Relaxed surfaces of RuSi4P4 (P1)

Miller indices refer to the conventional cell with roughly a = 4.9 Å, b = 5.6 Å, c = 6.2 Å, alpha = 85.5°, beta = 68.3°, gamma = 70.7°. A slab's termination, or an adsorbate's site, needn't be the most stable one. Unless it was free, the lattice is the bulk crystal's, which may come from another functional.

A (101) slab (24 P, 6 Ru and 24 Si atoms), relaxed in r2SCAN+rVV10 with the first 20 atoms held:
54
Lattice="5.6413 0 0 -2.3032 12.4187 0 0 0 27.3101" pbc="T T F"
Si 0.349 1.414 11.507
Si -0.802 7.624 11.507
P -0.019 5.49 11.897
P -1.17 11.7 11.897
P 2.616 3.7 12.536
P 1.464 9.91 12.536
Si 2.03 5.902 12.772
Si 0.878 12.112 12.772
Si 4.645 4.061 13.355
Si 3.494 10.27 13.355
P -0.138 2.002 13.674
P -1.289 8.212 13.674
Si 2.047 2.367 14.331
Si 0.895 8.577 14.331
Ru 3.735 0.775 14.77
Ru 2.583 6.984 14.77
P 4.318 5.307 15.206
P 3.167 11.517 15.206
Si 0.836 5.813 15.803
Si -0.316 12.023 15.803
P 5.026 1.062 7.499
P 3.671 8.017 7.817
Si 3.275 2.517 7.868
P 0.833 5.627 8.141
P -0.193 11.632 8.172
Si 1.345 1.32 8.603
Si 0.001 7.633 8.822
Si 2.855 6.171 8.948
Si 1.88 11.959 8.929
P 2.797 9.801 9.319
P 3.772 4.066 9.379
Si 0.401 4.244 9.942
Si -0.721 10.395 10.019
Ru 2.134 2.603 10.401
Ru 0.969 8.808 10.493
P 3.861 0.841 10.859
P 2.662 7.135 10.955
P 1.603 3.669 16.193
P 0.462 9.898 16.246
P 3.137 8.056 16.699
P 4.262 1.862 16.864
Si 3.669 4.063 17.05
Si 2.556 10.246 17.042
Si 0.659 2.272 17.744
Si -0.568 8.48 17.693
P 1.44 0.13 18.037
P 0.436 6.503 18.05
Si 3.741 0.354 18.557
Si 2.741 6.97 18.654
Ru 4.247 5.139 18.955
Ru 3.106 11.266 18.963
P 3.892 9.185 19.492
P 0.316 3.487 19.634
Si 2.349 4.236 19.572

A (101) slab (40 P, 10 Ru and 40 Si atoms), relaxed in r2SCAN+rVV10 with the first 34 atoms held:
90
Lattice="5.6413 0 0 -2.3032 12.4187 0 0 0 35.9035" pbc="T T F"
Si 2.047 2.367 14.331
Si 0.895 8.577 14.331
Ru 3.735 0.775 14.77
Ru 2.583 6.984 14.77
P 4.318 5.307 15.206
P 3.167 11.517 15.206
Si 0.836 5.813 15.803
Si -0.316 12.023 15.803
P 1.619 3.68 16.194
P 0.468 9.889 16.194
P 4.254 1.89 16.833
P 3.102 8.099 16.833
Si 3.668 4.092 17.069
Si 2.516 10.301 17.069
Si 0.642 2.25 17.652
Si -0.509 8.46 17.652
P 1.5 0.192 17.971
P 0.349 6.401 17.971
Si 3.685 0.557 18.628
Si 2.533 6.766 18.628
Ru 4.221 5.174 19.067
Ru 3.07 11.383 19.067
P 0.315 3.497 19.502
P -0.836 9.706 19.502
Si 2.474 4.003 20.1
Si 1.322 10.212 20.1
P 3.257 1.869 20.491
P 2.106 8.079 20.491
P 0.25 0.079 21.13
P -0.901 6.289 21.13
Si -0.336 2.281 21.366
Si -1.487 8.491 21.366
Si 2.28 0.44 21.948
Si 1.129 6.649 21.948
P 5.021 1.048 7.5
P 3.68 7.977 7.822
Si 3.273 2.51 7.86
P 0.848 5.626 8.144
P -0.196 11.618 8.169
Si 1.344 1.307 8.593
Si -0.007 7.615 8.849
Si 1.875 11.944 8.933
Si 2.864 6.164 8.963
P 2.774 9.798 9.327
P 3.776 4.056 9.373
Si 0.406 4.23 9.922
Si -0.735 10.374 10.011
Ru 2.134 2.595 10.393
Ru 0.952 8.797 10.517
P 3.862 0.846 10.845
P 2.649 7.13 10.975
Si 0.355 1.396 11.482
Si -0.829 7.613 11.564
P -0.028 5.471 11.876
P -1.157 11.694 11.876
P 2.61 3.686 12.516
P 1.463 9.932 12.554
Si 2.012 5.889 12.785
Si 0.888 12.139 12.76
Si 4.639 4.053 13.343
Si 3.497 10.284 13.353
P -0.133 1.999 13.655
P -1.295 8.225 13.706
P 1.989 4.593 22.258
P 0.839 10.802 22.268
Si 3.022 11.175 22.939
Si 4.163 4.961 22.951
Ru 0.223 3.364 23.326
Ru -0.92 9.58 23.37
P 1.98 1.708 23.816
P 0.819 7.908 23.799
Si 4.15 2.225 24.473
Si 2.975 8.423 24.459
P 4.894 0.061 24.808
P 3.748 6.288 24.865
P 0.794 4.435 25.266
P -0.388 10.671 25.462
Si 1.323 0.459 25.648
Si 0.212 6.626 25.623
Si 2.709 4.875 26.301
Si 1.648 11.087 26.355
P 3.739 2.918 26.692
P 2.416 8.94 26.672
Si 0.41 3.382 27.245
Si -0.9 9.159 27.154
Ru 1.898 1.532 27.564
Ru 0.742 7.634 27.563
P 1.489 5.518 28.1
Si -0.002 0.634 28.173
P 1.302 12.296 28.247
